Relaxed structures from a DFT study of these cases:
- Al on In's site with added H near the interface of amorphous Al2O3 on bixbyite In2O3(001)
- Al on In's site near the interface of amorphous Al2O3 on bixbyite In2O3(001)

They can include metastable forms and reference structures, such as a clean host or a free molecule. Learned potentials proposed many of the starting structures, and made any amorphous part.

A periodic cell (Al45In47O138, charge +1, net moment 1 μB), relaxed in r2SCAN:
230
Lattice="10.1571 0 0 0 10.1571 0 0 0 26.5713" pbc="T T T"
O 9.644 3.181 -0.003
O 6.672 4.088 0.071
O 2.092 4.507 0.149
O 3.879 9.331 0.327
In 0.167 4.924 1.004
In 2.614 7.705 0.974
In 0.197 9.775 1.072
In 2.736 2.75 1.184
In 7.934 2.687 1.175
In 5.291 5.386 1.174
In 7.608 7.698 1.177
In 5.246 0.483 1.301
O 9.311 1.207 2.092
O 1.196 6.391 2.126
O 6.319 9.06 2.144
O 4.239 3.963 2.203
O 3.986 6.735 2.312
O 1.708 9.123 2.42
O 8.8 4.137 2.486
O 6.749 6.274 2.502
O 9.076 8.621 2.474
O 3.653 1.292 2.555
O 6.51 1.704 2.603
O 1.393 3.607 2.6
In 2.671 5.202 3.317
In 7.838 0.1 3.351
In 10.009 2.676 3.689
In 0.488 7.73 3.67
In 5.511 7.712 3.674
In 4.932 2.648 3.774
In 2.659 0.133 4.011
In 7.801 5.21 4.053
O 4.008 8.701 4.75
O 1.366 1.711 4.838
O 6.458 3.662 4.831
O 9.108 6.798 4.812
O 8.764 1.269 4.872
O 3.671 4.121 4.899
O 1.74 6.338 4.873
O 6.793 9.169 4.854
O 6.335 6.423 5.237
O 1.253 9.105 5.22
O 4.104 1.32 5.284
O 9.229 4.028 5.262
In 0.169 0.505 6.248
In 7.798 2.699 6.245
In 0.167 5.581 6.244
In 2.684 7.769 6.228
In 7.766 7.776 6.226
In 5.244 9.961 6.217
In 2.701 2.703 6.25
In 5.235 4.894 6.253
O 6.355 1.365 7.181
O 1.281 4.052 7.238
O 4.114 6.439 7.208
O 9.191 9.131 7.188
O 3.653 9.213 7.544
O 1.726 1.294 7.599
O 6.825 4.137 7.578
O 8.748 6.369 7.574
O 6.427 8.754 7.633
O 9.136 1.754 7.669
O 4.043 3.671 7.68
O 1.349 6.82 7.655
In 7.769 0.18 8.424
In 2.693 5.249 8.463
In 0.51 2.725 8.813
In 5.599 2.717 8.789
In 4.878 7.808 8.761
In 9.969 7.803 8.778
In 2.7 0.191 9.116
In 7.788 5.271 9.123
O 6.826 1.323 9.946
O 4.029 1.772 9.942
O 6.437 6.855 9.863
O 1.345 8.79 9.883
O 9.14 3.704 9.962
O 1.719 4.156 10.036
O 3.651 6.403 9.977
O 8.747 9.236 9.957
O 6.383 4.09 10.335
O 4.111 9.18 10.318
O 1.275 1.39 10.383
O 9.214 6.461 10.361
In 5.223 0.565 11.316
In 7.81 2.773 11.338
In 5.265 5.64 11.283
In 7.76 7.815 11.306
In 2.688 7.857 11.297
In 0.132 10.029 11.331
In 2.692 2.712 11.383
In 0.14 4.921 11.396
O 4.144 4.088 12.222
O 6.322 9.163 12.215
O 1.289 6.46 12.342
O 9.212 1.454 12.385
O 6.447 1.827 12.608
O 6.853 6.303 12.618
O 4.071 6.94 12.681
O 9.11 8.8 12.681
O 1.692 9.213 12.653
O 1.392 3.7 12.843
O 3.669 1.383 12.861
O 8.752 4.294 12.871
In 2.798 5.336 13.42
In 7.691 0.195 13.484
In 5.024 2.831 13.837
In 0.36 7.689 13.81
In 5.519 7.868 13.877
In 10.034 2.735 13.972
Al 7.708 5.425 13.966
In 2.577 0.092 14.25
O 8.862 6.655 14.711
O 6.854 3.885 14.814
O 7.032 8.94 14.836
O 4.179 4.585 14.884
O 4.29 9.292 14.926
O 1.112 1.37 15.084
O 8.738 1.053 15.17
O 6.039 1.557 15.24
O 2.149 6.281 15.226
O 6.396 6.345 15.207
O 1.126 8.844 15.416
Al 7.631 2.38 15.751
O 9.193 3.569 15.763
Al 7.854 7.781 15.819
Al 4.914 0.432 15.983
Al 5.923 4.842 16.046
Al 10.099 0.08 16.064
O 3.447 1.387 16.242
O 1.638 3.894 16.333
Al 3.107 4.975 16.312
Al 1.653 7.277 16.649
Al 1.9 2.093 16.715
Al 0.021 4.643 16.789
O 9.081 8.858 16.772
O 4.667 4.138 17.159
O 0.129 6.399 17.154
O 7.387 4.916 17.332
O 6.926 7.641 17.351
O 0.617 1.02 17.5
O 7.404 2.164 17.538
O 5.644 10.096 17.471
O 3.004 6.231 17.599
O 1.349 8.47 17.987
Al 9.74 8.063 18.274
Al 7.989 3.584 18.412
Al 7.313 6.309 18.382
Al 5.81 8.559 18.386
O 2.385 2.829 18.48
O 9.778 3.986 18.459
Al 6.57 0.941 18.647
Al 4.13 3.226 18.56
O 4.157 8.239 18.884
Al 0.685 0.665 19.247
Al 2.53 8.714 19.25
Al 3.837 6.405 19.276
O 5.831 6.452 19.263
O 5.006 1.851 19.378
O 8.677 6.915 19.391
Al 1.077 3.549 19.502
O 6.788 9.468 19.526
O 9.657 9.483 19.558
O 2.39 0.242 19.733
O 6.893 3.952 19.726
O 4.15 4.549 19.718
O 7.703 1.467 20.042
O 2.213 7.227 20.123
O 0.265 2.12 20.208
Al 5.844 5.255 20.631
Al 8.179 9.85 20.623
Al 3.898 0.981 20.74
O 1.777 4.681 20.672
Al 6.45 2.553 20.893
O 4.341 6.3 21.238
Al 8.434 6.78 21.208
Al 1.5 6.292 21.426
O 3.043 2.387 21.517
Al 3.568 4.192 21.482
Al 9.24 2.252 21.595
O 5.516 1.175 21.709
O 5.388 3.89 21.793
O 7.165 5.725 21.761
O 7.826 8.381 21.759
O 3.686 9.464 21.756
O 9.934 6.133 21.928
O 9.107 0.512 22.025
O 7.732 2.979 22.08
Al 3.93 7.708 22.175
O 0.152 3.349 22.585
O 2.292 7.277 22.736
Al 1.847 2.76 22.907
O 1.437 0.889 22.972
Al 6.813 4.184 23.085
O 2.792 4.41 23.084
Al 2.893 10.104 23.189
Al 6.946 8.302 23.323
Al 10.095 0.024 23.397
Al 5.683 1.137 23.445
Al 9.855 4.94 23.356
O 5.198 7.803 23.477
O 0.039 8.513 23.947
O 6.875 10.004 23.994
O 4.078 0.845 24.131
O 6.157 2.67 24.137
O 8.302 4.678 24.126
O 5.897 5.308 24.256
O 7.847 7.307 24.447
O 0.827 5.776 24.479
Al 1.694 7.569 24.473
O 2.512 9.2 24.61
O 1.691 2.96 24.686
O 9.453 1.003 24.798
Al 2.438 4.736 24.931
Al 4.888 6.641 24.858
O 3.158 6.63 25.246
Al 7.873 0.364 25.39
Al 7.41 5.676 25.356
Al 9.371 7.735 25.387
Al 0.469 2.135 25.601
O 4.266 4.349 25.597
Al 3.215 0.337 25.741
Al 5.507 2.986 25.731
O 6.001 6.778 26.301
O 0.86 7.97 26.287
O 8.552 9.14 26.321
O 6.855 1.322 26.436
O 1.588 1.031 26.546
O 4.249 1.851 26.477
O 8.773 6.3 26.536

A periodic cell (Al45In47O138, charge +2), relaxed in r2SCAN:
230
Lattice="10.1571 0 0 0 10.1571 0 0 0 26.5713" pbc="T T T"
O 6.672 4.111 0.055
O 2.181 4.51 0.144
O 3.902 9.353 0.311
In 0.173 4.938 1.023
In 2.636 7.726 0.962
In 0.207 9.783 1.075
In 2.757 2.72 1.208
In 7.942 2.699 1.164
In 5.301 5.401 1.194
In 7.619 7.708 1.187
In 5.277 0.495 1.285
O 9.321 1.222 2.077
O 1.212 6.393 2.107
O 6.328 9.067 2.149
O 4.25 3.962 2.205
O 3.993 6.745 2.311
O 1.721 9.121 2.413
O 8.807 4.146 2.477
O 6.761 6.282 2.508
O 9.088 8.631 2.478
O 3.677 1.28 2.554
O 6.526 1.716 2.6
O 1.393 3.618 2.57
In 2.688 5.205 3.317
In 7.842 0.105 3.353
In 10.013 2.675 3.685
In 0.494 7.729 3.67
In 5.52 7.718 3.683
In 4.944 2.641 3.779
In 2.672 0.124 4.012
In 7.803 5.207 4.059
O 1.373 1.707 4.818
O 6.464 3.656 4.835
O 9.113 6.794 4.813
O 4.011 8.693 4.756
O 8.771 1.266 4.867
O 3.674 4.113 4.893
O 1.741 6.334 4.861
O 6.798 9.168 4.861
O 6.338 6.417 5.239
O 1.256 9.099 5.215
O 4.11 1.311 5.283
O 9.229 4.019 5.255
In 0.166 0.49 6.241
In 2.703 2.692 6.243
In 7.797 2.687 6.249
In 0.165 5.572 6.243
In 2.683 7.761 6.231
In 7.767 7.767 6.231
In 5.244 9.949 6.227
In 5.237 4.886 6.253
O 6.358 1.349 7.189
O 1.28 4.038 7.219
O 4.116 6.43 7.207
O 9.191 9.116 7.199
O 3.652 9.197 7.548
O 1.725 1.276 7.583
O 6.82 4.123 7.584
O 8.739 6.353 7.585
O 6.425 8.73 7.646
O 9.13 1.731 7.664
O 4.043 3.659 7.673
O 1.34 6.809 7.651
In 7.767 0.156 8.431
In 2.696 5.238 8.447
In 0.509 2.702 8.789
In 5.591 2.703 8.789
In 4.876 7.792 8.774
In 9.95 7.78 8.79
In 2.689 0.168 9.11
In 7.771 5.257 9.13
O 4.027 1.742 9.925
O 9.134 3.674 9.942
O 6.424 6.844 9.925
O 1.33 8.763 9.887
O 6.811 1.291 9.953
O 1.717 4.135 10.001
O 3.643 6.388 9.972
O 8.724 9.206 9.985
O 6.389 4.077 10.347
O 4.1 9.162 10.322
O 1.259 1.361 10.369
O 9.177 6.439 10.387
In 5.209 0.538 11.328
In 2.689 2.69 11.344
In 7.806 2.717 11.302
In 0.147 4.888 11.34
In 5.254 5.63 11.31
In 2.682 7.837 11.291
In 0.118 9.995 11.33
In 7.73 7.795 11.363
O 4.13 4.075 12.166
O 1.241 6.438 12.338
O 6.294 9.142 12.266
O 9.194 1.408 12.385
O 6.441 1.829 12.623
O 4.035 6.923 12.687
O 9.099 8.755 12.727
O 1.675 9.185 12.655
O 3.655 1.366 12.827
O 1.354 3.661 12.775
O 8.773 4.239 12.834
O 6.796 6.279 12.778
In 2.743 5.305 13.378
In 7.663 0.176 13.5
In 4.986 2.835 13.812
In 0.379 7.666 13.829
In 10.05 2.697 13.948
Al 7.812 5.311 13.899
In 5.434 7.832 13.987
In 2.562 0.1 14.217
O 3.825 4.279 14.807
O 8.702 6.622 14.807
O 6.801 4.065 14.86
O 7.023 8.899 14.864
O 4.288 9.395 14.917
O 1.149 1.402 15.103
O 8.745 1.076 15.166
O 2.091 6.329 15.205
O 6.05 1.631 15.252
O 1.08 8.88 15.41
O 5.396 6.38 15.551
O 9.171 3.608 15.713
Al 7.64 2.421 15.754
Al 8.016 7.948 15.885
Al 4.908 0.502 16.006
Al 10.141 0.155 16.076
Al 5.96 4.889 16.229
Al 3.101 5.005 16.282
O 3.471 1.448 16.356
O 1.592 3.945 16.388
Al 1.914 2.156 16.746
Al 1.645 7.28 16.672
Al 10.142 4.684 16.788
O 9.12 8.978 16.851
O 4.637 4.13 17.134
O 0.075 6.459 17.154
O 6.994 7.605 17.289
O 7.426 4.932 17.363
O 5.682 10.077 17.444
O 0.626 1.079 17.519
O 7.412 2.183 17.534
O 2.935 6.218 17.615
O 1.373 8.504 17.985
Al 9.783 8.121 18.331
Al 8.007 3.57 18.448
Al 7.395 6.335 18.404
Al 5.831 8.521 18.352
O 2.375 2.858 18.513
Al 4.12 3.223 18.544
O 9.768 4.021 18.466
Al 6.58 0.929 18.633
O 4.166 8.234 18.853
O 5.882 6.494 19.234
Al 2.556 8.748 19.247
Al 0.711 0.717 19.264
Al 3.806 6.415 19.259
O 5.016 1.859 19.37
O 8.72 6.964 19.427
Al 1.073 3.595 19.508
O 6.834 9.443 19.482
O 9.697 9.524 19.592
O 2.414 0.273 19.734
O 6.902 3.975 19.732
O 4.171 4.571 19.695
O 7.693 1.474 20.027
O 2.207 7.27 20.129
O 0.261 2.165 20.222
Al 5.846 5.286 20.609
Al 8.186 9.871 20.624
Al 3.91 1.004 20.738
O 1.79 4.721 20.674
Al 6.449 2.566 20.884
O 4.351 6.335 21.205
Al 8.44 6.813 21.239
Al 1.502 6.327 21.433
O 3.051 2.41 21.513
Al 3.575 4.213 21.466
Al 9.255 2.276 21.621
O 5.524 1.193 21.71
O 5.392 3.916 21.781
O 7.166 5.743 21.761
O 7.82 8.41 21.773
O 3.696 9.48 21.753
O 9.938 6.156 21.948
O 9.105 0.537 22.034
O 7.734 2.992 22.074
Al 3.94 7.726 22.172
O 0.161 3.374 22.603
O 2.305 7.292 22.748
Al 1.86 2.778 22.903
O 1.44 0.911 22.961
Al 6.812 4.197 23.071
O 2.808 4.433 23.076
Al 2.898 10.125 23.181
Al 6.941 8.325 23.339
Al 10.103 0.039 23.398
Al 5.69 1.159 23.448
Al 9.856 4.96 23.369
O 5.197 7.809 23.486
O 0.039 8.524 23.945
O 6.878 10.026 24.003
O 4.082 0.867 24.123
O 6.142 2.704 24.136
O 8.291 4.696 24.125
O 5.886 5.322 24.25
O 7.847 7.316 24.449
O 0.839 5.779 24.492
Al 1.695 7.604 24.482
O 2.504 9.236 24.608
O 1.714 2.979 24.683
O 9.471 1.018 24.808
Al 2.445 4.757 24.9
Al 4.875 6.658 24.881
O 3.147 6.68 25.27
Al 7.888 0.372 25.396
Al 7.412 5.688 25.374
Al 9.372 7.75 25.393
Al 0.494 2.148 25.597
O 4.248 4.434 25.598
Al 3.23 0.361 25.733
Al 5.472 3.05 25.715
O 6.008 6.785 26.305
O 0.862 7.991 26.286
O 8.558 9.146 26.324
O 6.885 1.327 26.446
O 4.265 1.881 26.466
O 8.781 6.31 26.54
O 1.609 1.054 26.553
O 9.682 3.222 26.558

A periodic cell (Al45In47O138, charge +2), relaxed in r2SCAN:
230
Lattice="10.1571 0 0 0 10.1571 0 0 0 26.5713" pbc="T T T"
O 6.681 4.123 0.049
O 2.18 4.531 0.148
O 3.909 9.363 0.307
In 0.177 4.943 1.029
In 2.641 7.736 0.966
In 0.215 9.795 1.078
In 2.766 2.732 1.205
In 7.947 2.705 1.161
In 5.306 5.406 1.187
In 7.627 7.714 1.187
In 5.285 0.501 1.282
O 9.324 1.226 2.075
O 1.216 6.4 2.109
O 6.331 9.068 2.149
O 4.259 3.967 2.205
O 3.997 6.746 2.306
O 1.724 9.124 2.414
O 8.812 4.146 2.477
O 6.768 6.282 2.506
O 9.094 8.634 2.48
O 3.68 1.28 2.551
O 6.532 1.716 2.596
O 1.397 3.619 2.571
In 2.695 5.203 3.318
In 7.84 0.099 3.355
In 10.018 2.668 3.687
In 0.492 7.722 3.674
In 5.526 7.711 3.684
In 4.944 2.632 3.779
In 2.679 0.113 4.013
In 7.8 5.194 4.062
O 1.372 1.688 4.813
O 6.465 3.638 4.838
O 9.113 6.78 4.816
O 4.01 8.674 4.761
O 8.773 1.251 4.864
O 3.674 4.098 4.892
O 1.741 6.321 4.863
O 6.799 9.153 4.869
O 6.333 6.398 5.239
O 1.259 9.082 5.217
O 4.116 1.291 5.284
O 9.223 4.002 5.257
In 0.16 0.464 6.238
In 2.702 2.669 6.241
In 0.162 5.553 6.245
In 2.683 7.738 6.238
In 7.763 7.744 6.237
In 5.239 9.921 6.241
In 7.791 2.661 6.253
In 5.235 4.863 6.257
O 6.357 1.315 7.2
O 1.28 4.014 7.207
O 4.118 6.404 7.217
O 9.188 9.089 7.206
O 1.723 1.244 7.575
O 6.809 4.093 7.586
O 8.729 6.324 7.59
O 3.654 9.161 7.557
O 9.121 1.693 7.658
O 4.039 3.628 7.672
O 1.335 6.784 7.656
O 6.42 8.688 7.665
In 7.764 0.118 8.45
In 2.699 5.214 8.451
In 0.497 2.672 8.769
In 5.579 2.667 8.793
In 4.88 7.744 8.804
In 9.938 7.749 8.8
In 2.673 0.122 9.107
In 7.757 5.224 9.134
O 4.019 1.69 9.923
O 9.115 3.636 9.908
O 1.327 8.717 9.899
O 6.796 1.252 9.966
O 1.709 4.098 9.975
O 3.653 6.341 9.995
O 6.426 6.8 9.99
O 8.709 9.155 10.005
O 1.238 1.319 10.349
O 6.369 4.042 10.348
O 4.086 9.116 10.328
O 9.166 6.405 10.392
In 5.201 0.473 11.328
In 2.669 2.641 11.312
In 7.782 2.696 11.303
In 0.135 4.852 11.303
In 2.684 7.791 11.312
In 0.11 9.954 11.328
In 5.291 5.584 11.388
In 7.737 7.714 11.437
O 4.11 4.024 12.157
O 1.211 6.406 12.345
O 6.276 9.069 12.277
O 9.165 1.36 12.377
O 6.414 1.791 12.641
O 1.331 3.62 12.704
O 8.726 4.184 12.735
O 4.033 6.844 12.709
O 9.095 8.742 12.747
O 1.668 9.148 12.669
O 3.61 1.285 12.808
O 6.837 6.181 12.982
In 2.686 5.244 13.36
In 7.645 0.128 13.454
In 4.886 2.76 13.773
In 9.997 2.723 13.899
In 0.395 7.667 13.854
Al 8.075 5.178 14.109
In 5.427 7.686 14.074
In 2.522 0.088 14.254
O 3.617 4.073 14.781
O 8.727 6.769 14.84
O 6.949 8.94 14.897
O 6.83 3.912 14.983
O 4.179 9.198 14.98
O 1.073 1.472 15.087
O 8.664 1.223 15.174
O 5.825 1.484 15.22
O 2.102 6.393 15.195
O 9.377 4.253 15.287
O 1.054 8.953 15.418
O 5.035 6.135 15.611
Al 7.308 2.238 15.728
Al 8.027 8.056 15.901
Al 4.784 0.324 16.04
Al 10.123 0.248 16.087
Al 3.306 5.16 16.209
O 3.337 1.271 16.312
Al 5.992 4.837 16.284
O 1.696 4.035 16.458
Al 1.915 2.215 16.722
Al 0.108 4.865 16.697
Al 1.71 7.391 16.661
O 9.103 9.094 16.875
O 4.662 4.045 17.116
O 0.137 6.602 17.185
O 7.46 4.967 17.347
O 6.989 7.608 17.254
O 0.595 1.178 17.517
O 7.347 2.205 17.504
O 5.648 10.044 17.479
O 2.978 6.294 17.608
O 1.429 8.621 17.971
O 9.791 4.057 18.33
Al 9.838 8.187 18.317
Al 8.028 3.586 18.402
Al 7.458 6.375 18.385
Al 5.851 8.478 18.41
O 2.388 2.859 18.515
Al 6.549 0.924 18.645
Al 4.119 3.251 18.563
O 4.175 8.261 18.927
O 5.956 6.566 19.242
Al 0.726 0.785 19.253
Al 3.751 6.458 19.286
Al 2.567 8.813 19.278
O 5.013 1.881 19.37
Al 1.069 3.654 19.444
O 8.767 7.015 19.416
O 6.859 9.455 19.489
O 9.731 9.578 19.59
O 6.93 4.008 19.7
O 4.189 4.624 19.672
O 2.419 0.337 19.756
O 7.691 1.503 19.992
O 2.166 7.314 20.113
O 0.244 2.245 20.189
O 1.797 4.766 20.627
Al 5.873 5.332 20.583
Al 8.214 9.909 20.614
Al 3.921 1.045 20.747
Al 6.471 2.603 20.866
O 4.345 6.374 21.183
Al 8.459 6.852 21.225
Al 1.502 6.357 21.429
O 3.07 2.459 21.512
Al 3.592 4.257 21.458
Al 9.282 2.328 21.621
O 5.541 1.232 21.703
O 7.182 5.784 21.746
O 3.707 9.512 21.75
O 5.41 3.96 21.753
O 7.852 8.448 21.771
O 9.947 6.183 21.946
O 9.127 0.587 22.018
O 7.752 3.033 22.054
Al 3.955 7.759 22.176
O 0.183 3.415 22.602
O 2.316 7.324 22.737
Al 1.879 2.817 22.9
O 1.455 0.946 22.953
Al 6.826 4.232 23.06
O 2.811 4.48 23.06
Al 2.908 10.155 23.18
Al 6.963 8.349 23.332
Al 10.115 0.071 23.388
Al 5.708 1.184 23.442
Al 9.868 4.995 23.37
O 5.216 7.832 23.479
O 0.051 8.556 23.939
O 6.898 10.051 23.993
O 4.099 0.89 24.117
O 6.152 2.734 24.122
O 8.304 4.719 24.117
O 5.904 5.351 24.237
O 7.863 7.339 24.445
O 0.848 5.814 24.49
Al 1.707 7.63 24.476
O 2.518 9.26 24.6
O 1.73 3.01 24.678
O 9.483 1.044 24.799
Al 2.459 4.789 24.906
Al 4.892 6.676 24.876
O 3.161 6.698 25.255
Al 7.905 0.389 25.392
Al 7.423 5.707 25.369
Al 9.387 7.77 25.39
Al 0.51 2.171 25.592
O 4.253 4.447 25.597
Al 3.244 0.379 25.732
Al 5.479 3.068 25.706
O 6.019 6.799 26.302
O 0.878 8.012 26.28
O 8.573 9.164 26.323
O 6.893 1.34 26.437
O 1.621 1.073 26.547
O 4.277 1.894 26.463
O 8.792 6.327 26.535
O 9.688 3.234 26.554

A periodic cell (Al45In47O138), relaxed in r2SCAN:
230
Lattice="10.1571 0 0 0 10.1571 0 0 0 26.5713" pbc="T T T"
O 6.475 4.017 0.142
O 1.963 4.529 0.266
O 3.878 9.484 0.344
In 2.676 7.777 0.949
In 7.875 2.694 1.122
In 0.083 4.962 1.084
In 7.604 7.758 1.14
In 0.215 9.842 1.07
In 2.707 2.793 1.236
In 5.291 0.576 1.25
In 5.347 5.436 1.253
O 9.311 1.242 2.104
O 1.194 6.439 2.146
O 6.308 9.095 2.143
O 4.199 4.037 2.241
O 4.005 6.794 2.33
O 1.717 9.168 2.419
O 8.738 4.134 2.49
O 6.795 6.337 2.53
O 9.073 8.657 2.475
O 3.658 1.335 2.553
O 6.503 1.736 2.634
O 1.365 3.631 2.681
In 7.82 0.113 3.338
In 2.654 5.241 3.323
In 9.975 2.666 3.696
In 0.474 7.753 3.664
In 5.518 7.751 3.679
In 4.909 2.667 3.775
In 2.663 0.141 4.004
In 7.783 5.211 4.074
O 1.341 1.685 4.842
O 9.102 6.796 4.829
O 3.997 8.701 4.775
O 8.739 1.253 4.884
O 6.437 3.657 4.851
O 3.649 4.123 4.919
O 1.724 6.341 4.894
O 6.787 9.173 4.879
O 1.244 9.092 5.225
O 4.098 1.312 5.293
O 9.194 4.014 5.278
O 6.312 6.418 5.25
In 0.142 0.469 6.242
In 2.678 2.682 6.24
In 0.15 5.566 6.245
In 2.665 7.753 6.242
In 7.747 7.756 6.238
In 5.22 9.935 6.241
In 7.766 2.667 6.256
In 5.213 4.875 6.26
O 6.338 1.32 7.213
O 1.258 4.021 7.215
O 4.101 6.415 7.228
O 9.173 9.094 7.218
O 1.708 1.249 7.59
O 6.787 4.099 7.594
O 8.712 6.332 7.598
O 3.641 9.168 7.568
O 9.1 1.696 7.668
O 4.019 3.635 7.687
O 1.32 6.792 7.673
O 6.404 8.697 7.673
In 7.75 0.12 8.461
In 2.681 5.219 8.456
In 0.484 2.669 8.774
In 5.559 2.669 8.8
In 4.869 7.746 8.811
In 9.922 7.75 8.811
In 2.657 0.118 9.117
In 7.744 5.224 9.138
O 4.007 1.678 9.922
O 9.099 3.631 9.907
O 1.317 8.711 9.911
O 6.779 1.252 9.973
O 1.696 4.089 9.973
O 3.642 6.338 9.997
O 6.414 6.797 9.997
O 8.698 9.152 10.014
O 6.36 4.038 10.348
O 4.076 9.11 10.336
O 1.222 1.311 10.36
O 9.152 6.4 10.399
In 5.189 0.467 11.345
In 2.661 2.628 11.318
In 7.766 2.688 11.312
In 0.122 4.841 11.304
In 2.682 7.78 11.325
In 0.104 9.94 11.348
In 5.278 5.572 11.394
In 7.726 7.705 11.458
O 4.101 4.001 12.134
O 1.213 6.388 12.331
O 6.282 9.07 12.275
O 9.144 1.343 12.376
O 6.4 1.789 12.656
O 1.305 3.601 12.689
O 8.703 4.171 12.719
O 4.033 6.826 12.712
O 1.67 9.133 12.678
O 3.607 1.262 12.801
O 9.1 8.723 12.759
O 6.823 6.159 12.979
In 2.686 5.214 13.355
In 7.628 0.109 13.476
In 4.869 2.739 13.806
In 9.986 2.704 13.896
In 0.406 7.634 13.869
Al 8.06 5.155 14.106
In 5.419 7.617 14.134
In 2.541 0.063 14.271
O 3.585 4.024 14.752
O 8.718 6.752 14.815
O 6.954 8.906 14.91
O 6.806 3.889 14.993
O 4.189 9.147 14.972
O 1.062 1.439 15.054
O 8.657 1.213 15.173
O 5.83 1.418 15.228
O 9.342 4.237 15.25
O 2.07 6.375 15.161
O 1.064 8.932 15.424
Al 7.289 2.215 15.732
O 5.027 6.138 15.655
Al 8.047 8.031 15.915
Al 4.8 0.244 16.061
Al 10.135 0.225 16.076
O 3.334 1.204 16.241
Al 3.266 5.076 16.19
Al 5.981 4.847 16.299
O 1.644 3.978 16.421
Al 1.937 2.188 16.68
Al 0.093 4.833 16.651
Al 1.692 7.33 16.661
O 9.128 9.085 16.876
O 4.661 3.977 17.07
O 0.089 6.577 17.129
O 7.048 7.576 17.278
O 7.451 4.944 17.361
O 0.636 1.14 17.492
O 7.328 2.15 17.505
O 5.602 9.946 17.535
O 2.845 6.167 17.603
O 1.475 8.544 17.998
O 9.764 4.01 18.261
Al 9.88 8.191 18.335
Al 8.013 3.541 18.384
Al 7.61 6.366 18.393
O 2.442 2.786 18.461
Al 4.161 3.198 18.536
Al 5.858 8.331 18.512
Al 6.545 0.855 18.662
O 4.154 8.039 18.949
Al 0.785 0.772 19.232
Al 1.095 3.646 19.296
Al 2.612 8.756 19.33
O 5.035 1.837 19.366
Al 3.357 6.249 19.356
O 6.227 6.643 19.382
O 8.923 7.004 19.426
O 6.866 9.426 19.521
O 4.295 4.592 19.611
O 9.762 9.595 19.567
O 2.473 0.305 19.748
O 6.957 3.959 19.703
O 7.724 1.478 20.001
O 0.299 2.254 20.128
O 1.887 4.92 20.217
O 2.119 7.363 20.277
Al 5.954 5.355 20.571
Al 8.253 9.872 20.618
Al 3.955 1.039 20.757
Al 6.501 2.595 20.881
O 4.301 6.291 21.184
Al 8.579 6.822 21.236
Al 3.703 4.272 21.385
Al 9.281 2.307 21.534
O 3.121 2.504 21.494
Al 1.675 6.197 21.611
O 5.56 1.249 21.718
O 7.317 5.719 21.72
O 5.462 3.976 21.757
O 7.91 8.412 21.772
O 3.756 9.526 21.759
O 9.192 0.573 21.984
O 10.064 6.149 21.982
O 7.771 2.979 22.077
Al 4.005 7.746 22.173
O 0.165 3.418 22.488
O 2.509 4.705 22.661
Al 1.848 2.89 22.798
O 2.414 7.378 22.843
O 1.509 1.003 22.936
Al 6.949 4.263 23.063
Al 2.953 0.025 23.189
Al 6.958 8.323 23.32
Al 0.014 0.111 23.377
Al 9.974 4.984 23.382
Al 5.751 1.214 23.462
O 5.235 7.762 23.471
O 0.125 8.606 23.945
O 6.92 10.047 23.968
O 4.13 0.945 24.115
O 8.447 4.701 24.149
O 6.179 2.757 24.154
O 6.137 5.414 24.157
O 7.965 7.409 24.422
O 0.87 5.902 24.548
Al 1.773 7.728 24.521
O 1.671 3.181 24.587
O 2.518 9.372 24.643
O 9.501 1.081 24.767
Al 4.844 6.378 24.881
Al 2.339 4.895 25.154
Al 7.508 5.829 25.237
O 4.124 4.603 25.305
Al 7.94 0.371 25.369
O 3.147 6.827 25.436
Al 9.466 7.801 25.386
Al 0.482 2.274 25.561
Al 5.28 3.28 25.573
Al 3.244 0.488 25.742
O 6.037 6.744 26.285
O 0.893 8.096 26.32
O 8.624 9.168 26.309
O 4.23 2.018 26.433
O 1.603 1.189 26.519
O 6.95 1.179 26.517
O 8.803 6.359 26.531
O 9.596 3.232 26.559
